Relaxed structures from a DFT study of these cases:
- solid Al(C11H13N2O)(Me)2 (C11H13N2O has SMILES CC([O-])=CC(C)=NCc1ccccn1); molecular crystal, 4 formula units per primitive cell
- gaseous Al(C11H13N2O)(Me)2 (C11H13N2O has SMILES CC([O-])=CC(C)=NCc1ccccn1); 4 formula units per primitive cell

They can include metastable forms, forms that only their symmetry keeps from distorting, and reference structures, such as a clean host or a free molecule. Many lattices were held, and may come from another functional.

The crystal (AlC13H19N2O), relaxed in rev-vdW-DF2 with the lattice free:
{"group": "Pnma", "cell": {"a": 23.927, "b": 7.283, "c": 7.61}, "sites": [["Al", "4c", 0.1276, 0.75, 0.6818], ["C", "4c", 0.0006, 0.75, 0.7416], ["C", "4c", 0.0056, 0.75, 0.1012], ["C", "4c", 0.0464, 0.25, 0.9804], ["C", "4c", 0.049, 0.25, 0.1643], ["C", "4c", 0.0537, 0.75, 0.9964], ["C", "4c", 0.1115, 0.75, 0.0726], ["C", "4c", 0.1968, 0.25, 0.0805], ["C", "4c", 0.2074, 0.75, 0.986], ["C", "4c", 0.224, 0.75, 0.1773], ["C", "4c", 0.2465, 0.25, 0.37], ["C", "4c", 0.2499, 0.25, 0.1877], ["C", "8d", 0.1091, 0.5122, 0.5636], ["H", "4c", 0.0008, 0.75, 0.5979], ["H", "4c", 0.0093, 0.75, 0.2445], ["H", "4c", 0.0846, 0.25, 0.9012], ["H", "4c", 0.0885, 0.25, 0.2357], ["H", "4c", 0.19, 0.75, 0.2735], ["H", "4c", 0.205, 0.25, 0.4298], ["H", "4c", 0.2062, 0.25, 0.9397], ["H", "8d", 0.0643, 0.0103, 0.5345], ["H", "8d", 0.1154, 0.629, 0.1602], ["H", "8d", 0.1224, 0.1057, 0.6451], ["H", "8d", 0.1324, 0.002, 0.4388], ["H", "8d", 0.1714, 0.128, 0.112], ["H", "8d", 0.2497, 0.1285, 0.7033], ["N", "4c", 0.0509, 0.75, 0.8207], ["N", "4c", 0.154, 0.75, 0.9337], ["O", "4c", 0.2034, 0.75, 0.603]]}

A free molecule (1 Al, 13 C, 19 H, 2 N and 1 O atoms), relaxed in rev-vdW-DF2:
36
pbc="F F F"
H 3.563 -3.562 -2.259
H 3.601 -1.417 -3.58
H -2.316 0.905 3.151
H 2.033 -3.731 -0.279
H 2.088 0.457 -2.859
H -2.394 3.992 1.589
H -3.388 2.94 2.649
H -3.768 3.112 0.904
H -0.024 -1.537 3.36
H -1.406 -2.316 2.572
H -1.68 -1.069 3.813
H -0.382 -2.565 0.495
H 0.935 -1.996 1.527
H -0.473 0.591 -3.299
H -1.943 1.254 -2.554
H -1.56 -0.47 -2.397
H 0.906 3.288 -0.399
H 1.835 2.088 0.513
H 2.09 2.26 -1.226
O -1.523 1.95 0.112
C 2.925 -2.722 -1.977
C 2.949 -1.534 -2.714
C -1.815 0.863 2.186
C 2.078 -2.82 -0.88
C 2.119 -0.493 -2.321
C -2.044 1.906 1.284
C -1.04 -0.283 1.909
C 1.277 -1.722 -0.548
N 1.301 -0.59 -1.258
N -0.342 -0.455 0.781
C -2.957 3.047 1.646
C -1.04 -1.357 2.972
C 0.342 -1.734 0.63
C -1.114 0.543 -2.4
C 1.309 2.262 -0.446
Al -0.142 0.913 -0.695

A free molecule (1 Al, 13 C, 19 H, 2 N and 1 O atoms), relaxed in rev-vdW-DF2:
36
pbc="F F F"
H 3.289 3.555 2.65
H 1.165 3.263 3.974
H -0.388 -2.633 -3.017
H 3.556 2.285 0.505
H -0.597 1.712 3.077
H -2.591 -3.457 -2.921
H -3.765 -2.232 -2.338
H -3.227 -3.515 -1.244
H 1.628 -1.957 -3.475
H 2.649 -1.559 -2.072
H 2.039 -0.263 -3.111
H 1.851 1.242 -1.427
H 2.618 -0.075 -0.533
H -2.292 2.169 1.213
H -3.185 1.302 -0.055
H -1.746 2.252 -0.465
H -1.841 -1.949 2.136
H -0.072 -1.848 2.146
H -1.022 -0.704 3.1
O -2.088 -1.205 -0.562
C 2.499 2.89 2.298
C 1.322 2.731 3.036
C -0.539 -1.966 -2.17
C 2.65 2.187 1.108
C 0.344 1.875 2.549
C -1.794 -1.96 -1.557
C 0.538 -1.131 -1.806
C 1.618 1.343 0.688
N 0.494 1.197 1.397
N 0.507 -0.278 -0.775
C -2.898 -2.851 -2.059
C 1.778 -1.235 -2.664
C 1.699 0.54 -0.58
C -2.172 1.568 0.294
C -0.996 -1.239 2.133
Al -1.029 -0.054 0.525
